Relaxed structures from a DFT study of these cases:
- bis(acetylacetonato)dicarbonylruthenium adsorbed on a full inhibitor layer of (dimethylamino)trimethylsilane (bound by SiMe3(NMe2) → SiC5H14N* + ½ H2; 1.9 per nm²) on bare Ru(0001)
- the reaction Ru(acac)2(CO)2 → Ru(acac)(CO)2* + acac* (Ru(acac)2(CO)2 = bis(acetylacetonato)dicarbonylruthenium) at a full inhibitor layer of (dimethylamino)trimethylsilane (bound by SiMe3(NMe2) → SiC5H14N* + ½ H2; 1.9 per nm²) on bare Ru(0001)
- the reaction Ru(acac)2(CO)2 → Ru(acac)2(CO)* + CO* (Ru(acac)2(CO)2 = bis(acetylacetonato)dicarbonylruthenium) at a full inhibitor layer of (dimethylamino)trimethylsilane (bound by SiMe3(NMe2) → SiC5H14N* + ½ H2; 1.9 per nm²) on bare Ru(0001)
- the reaction [C5H14NSi]* + Ru(acac)2(CO)2 → acac* + [C5H14NSi]Ru(acac)(CO)2* (Ru(acac)2(CO)2 = bis(acetylacetonato)dicarbonylruthenium) at a full inhibitor layer of (dimethylamino)trimethylsilane (bound by SiMe3(NMe2) → SiC5H14N* + ½ H2; 1.9 per nm²) on bare Ru(0001)
- bis(acetylacetonato)dicarbonylruthenium adsorbed on a full inhibitor layer of (dimethylamino)trimethylsilane (bound by SiMe3(NMe2) → SiC5H14N* + ½ H2; 1.9 per nm²), less one molecule per cell, on bare Ru(0001)
- the reaction Ru(acac)2(CO)2 → Ru(acac)2(CO)* + CO* (Ru(acac)2(CO)2 = bis(acetylacetonato)dicarbonylruthenium) at a full inhibitor layer of (dimethylamino)trimethylsilane (bound by SiMe3(NMe2) → SiC5H14N* + ½ H2; 1.9 per nm²), less one molecule per cell, on bare Ru(0001)

They can include metastable forms and reference structures, such as a clean host or a free molecule. Learned potentials proposed many of the starting structures, and made any amorphous part.

A molecule (C12H14O6Ru), relaxed in r2SCAN+rVV10:
33
C12H14O6Ru
Ru -0.318 1.3 -0.539
C 2.828 -1.676 -0.685
C 2.064 -0.453 -0.263
O 0.993 -0.25 -0.917
C 2.562 0.342 0.775
C 1.987 1.51 1.291
C 2.669 2.22 2.426
O 0.915 2.075 0.905
H 3.126 -1.567 -1.73
H 2.17 -2.544 -0.631
H 3.711 -1.847 -0.074
H 3.487 0.02 1.231
H 1.985 2.273 3.274
H 3.588 1.725 2.731
H 2.89 3.246 2.127
C -2.89 -1.311 -2.803
C -2.182 -0.717 -1.619
O -1.501 0.321 -1.899
C -2.323 -1.325 -0.366
C -1.728 -0.924 0.835
C -2.002 -1.706 2.088
O -0.949 0.068 0.993
H -3.488 -2.179 -2.536
H -3.53 -0.553 -3.258
H -2.15 -1.597 -3.553
H -2.956 -2.2 -0.325
H -1.054 -2.026 2.523
H -2.481 -1.051 2.819
H -2.634 -2.572 1.91
C 0.395 2.381 -1.872
O 0.835 3.045 -2.696
C -1.61 2.588 -0.19
O -2.407 3.384 0.029

A slab (C27H56N3O6Ru101Si3), relaxed in r2SCAN+rVV10 with the first 50 atoms held:
196
Lattice="13.485 0 0 -6.7425 11.6784 0 0 0 30" pbc="T T F"
Ru 0 1.557 6
Ru 2.697 1.557 6
Ru 5.394 1.557 6
Ru 8.091 1.557 6
Ru 10.788 1.557 6
Ru -1.349 3.893 6
Ru 1.348 3.893 6
Ru 4.045 3.893 6
Ru 6.742 3.893 6
Ru 9.439 3.893 6
Ru -2.697 6.229 6
Ru 0 6.229 6
Ru 2.697 6.229 6
Ru 5.394 6.229 6
Ru 8.091 6.229 6
Ru -4.046 8.564 6
Ru -1.349 8.564 6
Ru 1.348 8.564 6
Ru 4.045 8.564 6
Ru 6.742 8.564 6
Ru -5.394 10.9 6
Ru -2.697 10.9 6
Ru 0 10.9 6
Ru 2.697 10.9 6
Ru 5.394 10.9 6
Ru 1.348 0.779 8.126
Ru 4.045 0.779 8.126
Ru 6.742 0.779 8.126
Ru 9.439 0.779 8.126
Ru 12.136 0.779 8.126
Ru 0 3.114 8.126
Ru 2.697 3.114 8.126
Ru 5.394 3.114 8.126
Ru 8.091 3.114 8.126
Ru 10.788 3.114 8.126
Ru -1.349 5.45 8.126
Ru 1.348 5.45 8.126
Ru 4.045 5.45 8.126
Ru 6.742 5.45 8.126
Ru 9.439 5.45 8.126
Ru -2.697 7.786 8.126
Ru 0 7.786 8.126
Ru 2.697 7.786 8.126
Ru 5.394 7.786 8.126
Ru 8.091 7.786 8.126
Ru -4.046 10.121 8.126
Ru -1.349 10.121 8.126
Ru 1.348 10.121 8.126
Ru 4.045 10.121 8.126
Ru 6.742 10.121 8.126
Ru 2.708 1.569 10.246
Ru 5.403 1.561 10.225
Ru 4.05 3.878 10.248
Ru 6.735 3.902 10.248
Ru -2.688 6.215 10.241
Ru 2.695 6.222 10.24
Ru 4.05 8.562 10.233
Ru 6.739 8.558 10.232
Ru -5.401 10.892 10.248
Ru 2.686 10.889 10.223
Ru 8.116 1.55 10.259
Ru -0.017 1.568 10.25
Ru 10.778 1.552 10.255
Ru -1.358 3.883 10.259
Ru 1.356 3.887 10.253
Ru 9.447 3.884 10.273
Ru -0.001 6.227 10.257
Ru 5.396 6.239 10.26
Ru 8.079 6.244 10.259
Ru -4.061 8.57 10.257
Ru -1.332 8.573 10.257
Ru 1.346 8.562 10.258
Ru -2.678 10.903 10.257
Ru 0.01 10.893 10.272
Ru 5.384 10.903 10.26
Ru 1.377 0.795 12.269
Ru 3.998 0.791 12.327
Ru 6.724 0.78 12.284
Ru 12.138 0.757 12.336
Ru 0.019 3.101 12.281
Ru 5.383 3.103 12.271
Ru 8.026 3.099 12.295
Ru -1.32 5.431 12.304
Ru 6.696 5.45 12.321
Ru 1.375 5.459 12.26
Ru 4.045 5.474 12.279
Ru 9.424 5.479 12.278
Ru -2.706 7.772 12.269
Ru 0.021 7.76 12.307
Ru 2.744 7.761 12.276
Ru 5.392 7.764 12.285
Ru -4.039 10.143 12.282
Ru 4.01 10.12 12.26
Ru 6.726 10.102 12.312
Ru 9.451 0.797 12.363
Ru 2.715 3.161 12.398
Ru 8.146 7.754 12.384
Ru -1.359 10.099 12.355
Ru 1.357 10.091 12.403
Ru 10.795 3.108 12.557
C 9.285 2.06 13.998
C -4.094 7.1 14.027
H 5.616 9.789 13.986
C 2.784 0.417 14.068
H 1.666 0.703 14.165
C -1.956 3.865 14.228
H 9.522 5.962 14.176
H 0.304 6.87 14.203
H -3.003 7.458 14.155
H 7.222 10.678 14.229
O 8.119 2.488 14.302
H 6.537 5.545 14.413
O -1.405 4.944 14.457
C -1.531 9.967 14.49
H -3.91 11.08 14.499
O 11.992 0.742 14.563
N 2.699 3.266 14.696
H 0.951 4.446 14.721
H 2.625 8.188 14.74
N 1.394 9.92 14.703
C 6.299 10.316 14.744
H 0.643 2.696 14.8
H 3.085 5.335 14.821
H -2.46 9.463 14.778
H 3.485 9.736 14.838
H -1.615 10.997 14.849
H 7.349 0.192 14.936
H 4.531 4.315 14.882
H 9.108 0.075 14.973
H 5.797 2.198 14.959
C 1.308 3.499 15.136
Ru 10.819 2.375 15.232
C 3.496 4.396 15.213
H 7.99 4.81 15.21
C 0.078 7.329 15.193
C 2.589 9.199 15.164
Si 3.34 1.686 15.322
Si -0.121 9.165 15.329
C 1.447 11.27 15.287
C 5.541 11.423 15.341
C 7.081 5.377 15.393
H 6.565 9.544 15.45
H -0.813 6.814 15.545
H 5.441 7.497 15.594
C 5.139 1.875 15.769
H 0.915 7.019 15.829
Si 8.847 7.416 15.823
H -4.978 9.955 15.764
H 6.412 4.733 15.977
H 5.52 0.921 16.141
N 7.316 6.624 16.066
H 1.233 3.551 16.226
O 9.583 3.612 16.284
H 3.463 4.434 16.313
H 2.621 9.131 16.263
H 1.436 11.236 16.381
H -2.86 5.756 16.492
C 6.074 7.249 16.465
C -4.666 9.183 16.457
H 5.229 2.59 16.593
O -1.124 2.708 16.709
C 5.12 11.243 16.663
H 1.392 1.166 16.823
O 10.137 1.167 16.802
H -2.435 7.427 16.825
H -3.651 9.424 16.781
C 2.471 1.3 16.943
C -3.252 6.701 16.857
H 6.253 8.158 17.038
H 5.498 6.563 17.101
C -0.192 9.468 17.195
H 5.558 10.401 17.181
C 10.815 0.226 17.307
H 2.884 0.368 17.342
H -5.302 9.255 17.346
H -0.462 10.495 17.449
C 9.696 3.752 17.548
H -0.957 8.815 17.624
H 2.634 2.078 17.695
H 0.746 9.229 17.706
H 8.029 5.073 17.805
C -1.374 3.177 17.859
H -3.533 6.585 17.907
H 7.684 3.365 18.061
C 8.423 4.151 18.239
C 10.857 3.603 18.316
H 0.522 3.97 18.428
H 2.582 11.221 18.67
C 3.646 11.468 18.68
H 0.3 2.274 18.83
C -0.203 3.242 18.804
H 4.215 10.616 19.047
H 8.563 4.281 19.311
H 10.51 0.633 19.365
H 10.783 3.882 19.358
H -0.497 3.534 19.811

A slab (C27H56N3O6Ru101Si3), relaxed in r2SCAN+rVV10 with the first 50 atoms held:
196
Lattice="13.485 0 0 -6.7425 11.6784 0 0 0 30" pbc="T T F"
Ru 0 1.557 6
Ru 2.697 1.557 6
Ru 5.394 1.557 6
Ru 8.091 1.557 6
Ru 10.788 1.557 6
Ru -1.349 3.893 6
Ru 1.348 3.893 6
Ru 4.045 3.893 6
Ru 6.742 3.893 6
Ru 9.439 3.893 6
Ru -2.697 6.229 6
Ru 0 6.229 6
Ru 2.697 6.229 6
Ru 5.394 6.229 6
Ru 8.091 6.229 6
Ru -4.046 8.564 6
Ru -1.349 8.564 6
Ru 1.348 8.564 6
Ru 4.045 8.564 6
Ru 6.742 8.564 6
Ru -5.394 10.9 6
Ru -2.697 10.9 6
Ru 0 10.9 6
Ru 2.697 10.9 6
Ru 5.394 10.9 6
Ru 1.348 0.779 8.126
Ru 4.045 0.779 8.126
Ru 6.742 0.779 8.126
Ru 9.439 0.779 8.126
Ru 12.136 0.779 8.126
Ru 0 3.114 8.126
Ru 2.697 3.114 8.126
Ru 5.394 3.114 8.126
Ru 8.091 3.114 8.126
Ru 10.788 3.114 8.126
Ru -1.349 5.45 8.126
Ru 1.348 5.45 8.126
Ru 4.045 5.45 8.126
Ru 6.742 5.45 8.126
Ru 9.439 5.45 8.126
Ru -2.697 7.786 8.126
Ru 0 7.786 8.126
Ru 2.697 7.786 8.126
Ru 5.394 7.786 8.126
Ru 8.091 7.786 8.126
Ru -4.046 10.121 8.126
Ru -1.349 10.121 8.126
Ru 1.348 10.121 8.126
Ru 4.045 10.121 8.126
Ru 6.742 10.121 8.126
Ru 5.403 1.562 10.222
Ru 6.727 3.909 10.248
Ru 0.001 6.232 10.25
Ru 2.694 6.221 10.244
Ru 8.087 6.249 10.234
Ru -1.343 8.564 10.21
Ru 1.347 8.558 10.247
Ru 4.046 8.566 10.235
Ru -5.403 10.896 10.245
Ru 2.685 10.89 10.226
Ru 8.114 1.545 10.252
Ru -0.014 1.565 10.262
Ru 2.708 1.568 10.252
Ru 10.782 1.553 10.251
Ru -1.355 3.88 10.259
Ru 1.351 3.885 10.259
Ru 4.045 3.877 10.253
Ru 9.45 3.89 10.266
Ru -2.69 6.22 10.254
Ru 5.391 6.232 10.262
Ru -4.059 8.56 10.261
Ru 6.747 8.561 10.257
Ru -2.695 10.916 10.251
Ru 0.009 10.901 10.276
Ru 5.383 10.9 10.264
Ru 1.386 0.79 12.285
Ru 4.009 0.783 12.34
Ru 6.718 0.778 12.287
Ru 12.133 0.754 12.341
Ru 0.019 3.103 12.289
Ru 5.377 3.11 12.273
Ru 8.021 3.094 12.273
Ru -1.327 5.437 12.315
Ru 1.358 5.485 12.268
Ru 4.043 5.469 12.284
Ru 6.73 5.464 12.326
Ru 9.412 5.481 12.29
Ru -2.665 7.786 12.289
Ru -0.018 7.797 12.316
Ru 2.724 7.758 12.279
Ru 5.351 7.782 12.287
Ru -4.052 10.108 12.269
Ru -1.363 10.105 12.293
Ru 4.01 10.115 12.268
Ru 6.723 10.102 12.325
Ru 9.455 0.788 12.365
Ru 2.709 3.161 12.395
Ru 8.089 7.726 12.379
Ru 1.36 10.08 12.393
Ru 10.786 3.125 12.532
C 9.179 2.017 13.965
C -1.203 8.548 13.971
C 2.854 0.465 14.11
C 8.209 6.344 14.094
H -1.548 9.648 14.138
H 1.72 0.687 14.177
C -2.007 3.883 14.222
H 9.084 5.604 14.211
H 5.68 9.781 14.162
O 8.006 2.432 14.262
H 7.322 5.677 14.332
H -2.075 7.937 14.332
H 7.198 10.794 14.287
O -1.444 4.95 14.486
O 11.953 0.761 14.581
H 0.941 4.443 14.64
H -4.766 9.51 14.582
H -3.799 11.147 14.556
N 2.714 3.298 14.705
H 3.218 5.354 14.707
N 1.282 9.852 14.736
H 0.672 2.7 14.835
H -0.072 11.473 14.846
H 1.608 6.631 14.904
H 2.983 8.589 14.881
H 3.318 10.331 14.895
C 6.337 10.389 14.86
H 8.381 0.219 15.009
H 4.586 4.264 14.966
H 5.664 6.953 14.967
H 5.809 2.164 15.087
C 1.317 3.538 15.123
Ru 10.715 2.375 15.179
C 3.532 4.423 15.197
C 2.631 9.555 15.249
Si 0.116 8.573 15.284
C 0.885 11.169 15.277
Si 3.329 1.733 15.374
C 5.523 11.487 15.403
C -4.392 9.066 15.503
H -3.303 9.078 15.474
H 6.69 9.693 15.614
C 0.96 6.979 15.709
Si 8.472 7.311 15.712
C 5.112 1.882 15.878
H 0.185 6.223 15.866
C 5.644 7.149 16.044
O 9.413 3.606 16.138
H 1.231 3.667 16.208
H -2.852 6.174 16.221
H 5.059 8.071 16.198
H 5.435 0.914 16.272
H 3.408 4.553 16.284
H 2.654 9.559 16.35
H -4.701 9.687 16.353
H 0.808 11.155 16.37
H 5.09 6.331 16.527
H 1.543 7.077 16.631
N 6.976 7.264 16.591
O 9.961 1.115 16.683
H 5.206 2.604 16.695
O -1.311 2.774 16.703
C 5.078 11.345 16.722
H 1.32 1.215 16.802
C -3.639 6.657 16.809
H -1.306 9.998 16.822
C -0.639 9.137 16.914
C 2.392 1.359 16.962
C 10.684 0.26 17.274
H -3.195 7.514 17.322
H -1.216 8.302 17.318
H 5.545 10.55 17.289
H 2.796 0.437 17.392
C 9.433 3.701 17.406
H 7.533 4.686 17.369
H 9.532 5.954 17.571
H 2.516 2.146 17.713
H 0.131 9.381 17.652
C -1.64 3.219 17.844
H 7.534 3.056 18.044
C 8.089 4 18.011
C 6.958 7.609 17.996
C 10.549 3.568 18.245
H 6.471 8.581 18.177
H 7.97 7.664 18.4
H 0.184 4.119 18.472
H 6.406 6.858 18.578
H 2.423 11.2 18.574
C 3.466 11.519 18.636
C -0.508 3.35 18.829
H 0.049 2.412 18.871
H 8.161 4.4 19.021
H 4.068 10.72 19.065
H 10.235 0.714 19.293
H 10.405 3.822 19.287
H -0.85 3.624 19.825

A slab (C15H42N3Ru100Si3), relaxed in r2SCAN+rVV10 with the first 50 atoms held:
163
Lattice="13.485 0 0 -6.7425 11.6784 0 0 0 25" pbc="T T F"
Ru 0 1.557 6
Ru 2.697 1.557 6
Ru 5.394 1.557 6
Ru 8.091 1.557 6
Ru 10.788 1.557 6
Ru -1.349 3.893 6
Ru 1.348 3.893 6
Ru 4.045 3.893 6
Ru 6.742 3.893 6
Ru 9.439 3.893 6
Ru -2.697 6.229 6
Ru 0 6.229 6
Ru 2.697 6.229 6
Ru 5.394 6.229 6
Ru 8.091 6.229 6
Ru -4.046 8.564 6
Ru -1.349 8.564 6
Ru 1.348 8.564 6
Ru 4.045 8.564 6
Ru 6.742 8.564 6
Ru -5.394 10.9 6
Ru -2.697 10.9 6
Ru 0 10.9 6
Ru 2.697 10.9 6
Ru 5.394 10.9 6
Ru 1.348 0.779 8.126
Ru 4.045 0.779 8.126
Ru 6.742 0.779 8.126
Ru 9.439 0.779 8.126
Ru 12.136 0.779 8.126
Ru 0 3.114 8.126
Ru 2.697 3.114 8.126
Ru 5.394 3.114 8.126
Ru 8.091 3.114 8.126
Ru 10.788 3.114 8.126
Ru -1.349 5.45 8.126
Ru 1.348 5.45 8.126
Ru 4.045 5.45 8.126
Ru 6.742 5.45 8.126
Ru 9.439 5.45 8.126
Ru -2.697 7.786 8.126
Ru 0 7.786 8.126
Ru 2.697 7.786 8.126
Ru 5.394 7.786 8.126
Ru 8.091 7.786 8.126
Ru -4.046 10.121 8.126
Ru -1.349 10.121 8.126
Ru 1.348 10.121 8.126
Ru 4.045 10.121 8.126
Ru 6.742 10.121 8.126
Ru -0.012 1.561 10.244
Ru 5.398 1.562 10.232
Ru 9.443 3.893 10.249
Ru 0.003 6.229 10.245
Ru 2.698 6.225 10.248
Ru 8.085 6.241 10.222
Ru -1.343 8.561 10.219
Ru 4.04 8.566 10.246
Ru -5.405 10.891 10.24
Ru -2.694 10.917 10.249
Ru 2.703 1.572 10.251
Ru 8.092 1.555 10.251
Ru 10.784 1.554 10.266
Ru -1.348 3.889 10.252
Ru 1.355 3.886 10.259
Ru 4.041 3.881 10.256
Ru 6.736 3.897 10.256
Ru -2.693 6.227 10.261
Ru 5.392 6.22 10.262
Ru -4.052 8.553 10.273
Ru 1.352 8.563 10.254
Ru 6.75 8.56 10.251
Ru 0.013 10.899 10.257
Ru 2.693 10.898 10.256
Ru 5.394 10.898 10.257
Ru 1.339 0.748 12.292
Ru 3.993 0.77 12.335
Ru 6.725 0.804 12.286
Ru 9.446 0.807 12.301
Ru 12.123 0.772 12.3
Ru -0.036 3.126 12.295
Ru 5.421 3.097 12.295
Ru 8.089 3.065 12.292
Ru 10.79 3.106 12.308
Ru -1.337 5.413 12.292
Ru 6.731 5.444 12.34
Ru 9.452 5.443 12.317
Ru 1.333 5.481 12.28
Ru 4.043 5.46 12.294
Ru 2.72 7.745 12.288
Ru -2.655 7.786 12.322
Ru -0.02 7.789 12.343
Ru 5.36 7.803 12.296
Ru -4.066 10.121 12.288
Ru -1.344 10.121 12.294
Ru 4.083 10.127 12.296
Ru 6.72 10.084 12.301
Ru 2.694 3.144 12.399
Ru 8.082 7.769 12.393
Ru 1.391 10.104 12.388
C 2.759 0.28 14.042
C 8.116 6.309 13.965
C -1.145 8.663 14.002
H 9.024 5.589 14.139
H -1.481 9.78 14.134
H 1.61 0.452 14.151
H 7.208 5.599 14.172
H -2.021 8.103 14.423
H -3.887 10.941 14.472
N 2.597 3.137 14.715
H 0.817 4.277 14.719
N 1.428 9.989 14.715
H 8.614 0.371 14.845
H 0.558 2.527 14.817
H 3.011 5.198 14.846
H 0.146 11.666 14.837
H 4.435 4.163 14.934
H 1.69 6.782 14.948
H 3.082 8.657 14.871
H 3.5 10.379 14.857
H 5.686 2.091 15.026
C 1.199 3.348 15.155
C 3.397 4.257 15.249
H 4.977 6.919 15.206
H 7.724 9.524 15.18
C 2.774 9.642 15.225
C 1.119 11.345 15.215
Si 3.241 1.55 15.319
Si 0.21 8.75 15.28
H -4.058 9.169 15.47
C 1.029 7.145 15.736
Si 8.146 7.109 15.707
C 5.023 1.74 15.821
H 5.647 8.44 15.803
C -5.075 8.948 15.804
H 0.242 6.395 15.868
H 6.134 4.704 16.129
H -2.984 6.529 16.093
C 5.442 7.405 16.084
H 5.387 0.765 16.156
H 1.133 3.422 16.249
H 3.345 4.301 16.347
H 2.796 9.658 16.326
H 1.115 11.381 16.313
N 6.659 6.742 16.519
H 9.491 5.195 16.613
C 9.566 6.284 16.607
H 5.095 2.419 16.676
H 1.584 7.228 16.675
H -1.177 10.275 16.727
H 1.279 0.911 16.756
H -5.173 9.271 16.845
C 2.344 1.1 16.909
H 4.701 7.411 16.895
C -0.573 9.376 16.871
C 6.421 5.377 16.952
H -1.241 8.592 17.243
H 2.786 0.176 17.293
H 7.313 4.964 17.425
H 9.641 6.634 17.639
H 2.448 1.858 17.689
H 5.612 5.359 17.691
H 0.158 9.581 17.658

A slab (C27H56N3O6Ru101Si3), relaxed in r2SCAN+rVV10 with the first 50 atoms held:
196
Lattice="13.485 0 0 -6.7425 11.6784 0 0 0 30" pbc="T T F"
Ru 0 1.557 6
Ru 2.697 1.557 6
Ru 5.394 1.557 6
Ru 8.091 1.557 6
Ru 10.788 1.557 6
Ru -1.349 3.893 6
Ru 1.348 3.893 6
Ru 4.045 3.893 6
Ru 6.742 3.893 6
Ru 9.439 3.893 6
Ru -2.697 6.229 6
Ru 0 6.229 6
Ru 2.697 6.229 6
Ru 5.394 6.229 6
Ru 8.091 6.229 6
Ru -4.046 8.564 6
Ru -1.349 8.564 6
Ru 1.348 8.564 6
Ru 4.045 8.564 6
Ru 6.742 8.564 6
Ru -5.394 10.9 6
Ru -2.697 10.9 6
Ru 0 10.9 6
Ru 2.697 10.9 6
Ru 5.394 10.9 6
Ru 1.348 0.779 8.126
Ru 4.045 0.779 8.126
Ru 6.742 0.779 8.126
Ru 9.439 0.779 8.126
Ru 12.136 0.779 8.126
Ru 0 3.114 8.126
Ru 2.697 3.114 8.126
Ru 5.394 3.114 8.126
Ru 8.091 3.114 8.126
Ru 10.788 3.114 8.126
Ru -1.349 5.45 8.126
Ru 1.348 5.45 8.126
Ru 4.045 5.45 8.126
Ru 6.742 5.45 8.126
Ru 9.439 5.45 8.126
Ru -2.697 7.786 8.126
Ru 0 7.786 8.126
Ru 2.697 7.786 8.126
Ru 5.394 7.786 8.126
Ru 8.091 7.786 8.126
Ru -4.046 10.121 8.126
Ru -1.349 10.121 8.126
Ru 1.348 10.121 8.126
Ru 4.045 10.121 8.126
Ru 6.742 10.121 8.126
Ru -1.335 3.897 10.233
Ru 1.341 3.901 10.249
Ru 4.041 3.889 10.242
Ru 6.736 3.892 10.239
Ru 9.443 3.912 10.249
Ru -4.058 8.549 10.244
Ru -1.334 8.561 10.241
Ru 4.042 8.561 10.241
Ru 6.739 8.565 10.237
Ru -5.407 10.907 10.245
Ru -2.698 10.915 10.206
Ru 8.089 1.549 10.25
Ru 0.009 1.57 10.26
Ru 2.688 1.56 10.257
Ru 5.396 1.552 10.261
Ru 10.792 1.561 10.253
Ru -2.685 6.214 10.261
Ru -0.008 6.212 10.285
Ru 2.705 6.232 10.266
Ru 5.397 6.224 10.252
Ru 8.075 6.24 10.258
Ru 1.356 8.565 10.259
Ru 0.017 10.905 10.269
Ru 2.69 10.892 10.258
Ru 5.394 10.902 10.264
Ru -4.034 10.121 12.241
Ru 4.026 0.746 12.334
Ru 9.457 0.772 12.294
Ru 12.109 0.759 12.286
Ru 2.692 3.12 12.295
Ru 5.357 3.097 12.273
Ru 8.099 3.108 12.26
Ru 10.769 3.077 12.288
Ru 4.021 5.436 12.279
Ru 9.425 5.441 12.279
Ru 1.402 5.462 12.343
Ru -2.664 7.804 12.274
Ru 0.042 7.795 12.281
Ru 2.728 7.762 12.28
Ru 5.385 7.785 12.294
Ru 8.119 7.767 12.342
Ru -1.362 10.145 12.269
Ru 4.07 10.12 12.275
Ru 6.736 10.107 12.28
Ru 1.331 0.78 12.411
Ru 6.744 0.788 12.373
Ru 0.064 3.113 12.378
Ru 6.737 5.411 12.354
Ru 1.374 10.095 12.388
Ru -1.335 5.463 12.578
C -1.137 3.649 13.956
C -2.89 10.969 13.98
H -3.639 10.087 14.083
O 11.512 2.686 14.195
C -1.608 6.566 14.223
H 10.2 0.75 14.391
H 7.802 3.307 14.363
C 8.552 7.395 14.414
O -2.089 7.689 14.408
H 4.92 7.674 14.416
H -1.964 10.478 14.361
C 6.663 0.838 14.523
H 5.462 3.529 14.573
N 6.786 5.161 14.588
H 9.334 6.633 14.552
H -5.771 10.025 14.553
H 3.658 10.165 14.606
N 1.306 0.442 14.737
H 4.68 5.103 14.737
H 0.7 8.063 14.714
H 3.002 8.515 14.659
N 1.536 10.01 14.676
H 6.248 11.036 14.68
H 5.714 0.417 14.85
H 8.864 4.675 14.803
H 6.659 1.864 14.9
C 7.876 4.247 14.949
H -4.495 8.289 14.87
H 3.443 2.743 15.03
C 5.55 4.522 15.037
H 3.263 6.473 15.049
C 2.873 9.53 15.041
C -6.208 10.904 15.044
O 1.023 5.476 15.082
H -0.452 9.363 15.073
H 1.064 2.497 15.207
H 5.908 8.911 15.198
C 0.573 9.03 15.221
Si 3.017 0.302 15.306
C 9.641 0.866 15.34
H -0.417 1.539 15.269
Ru -0.979 5.106 15.29
Si 7.103 6.787 15.331
C 5.598 7.87 15.269
Si 1.271 11.655 15.39
C 0.648 1.533 15.488
H 9.534 1.941 15.486
C 3.607 1.991 15.806
H 4.672 1.954 16.039
H 7.783 3.947 16
H 10.329 0.498 16.109
H 5.543 4.37 16.128
O 10.664 4.587 16.08
C 1.785 5.392 16.11
C 2.968 6.289 16.083
H 3.014 9.51 16.134
H 7.234 10.71 16.126
H 4.991 7.764 16.169
H 0.738 8.858 16.291
H 2.656 7.244 16.517
H 0.771 1.379 16.569
H 3.073 2.307 16.707
H 3.799 5.906 16.671
H -3.918 9.904 16.724
O -0.746 6.604 16.812
O -0.552 3.773 16.884
C -3.69 10.96 16.889
C 7.412 6.523 17.166
C 0.848 11.406 17.211
H 8.954 3.21 17.314
C 1.604 4.631 17.27
C 10.456 4.765 17.325
H -2.675 11.016 17.296
H 8.385 6.081 17.375
H -0.132 10.944 17.353
C 0.492 3.854 17.592
H 6.637 5.916 17.645
H 7.561 0.71 17.693
H 7.397 7.504 17.654
H -4.364 11.345 17.66
C -1.513 6.701 17.812
H 1.585 10.804 17.751
C 9.622 3.712 18.008
H 2.409 4.673 17.992
C -2.538 5.802 18.133
H -1.554 8.786 18.194
H 10.323 2.956 18.379
H 0.006 2.104 18.717
C -1.249 7.875 18.717
C 0.471 3.077 18.88
H 9.062 4.106 18.855
H -0.179 7.957 18.913
H -2.986 5.898 19.113
H 1.463 2.95 19.31
H -0.156 3.616 19.597
H -1.797 7.815 19.656
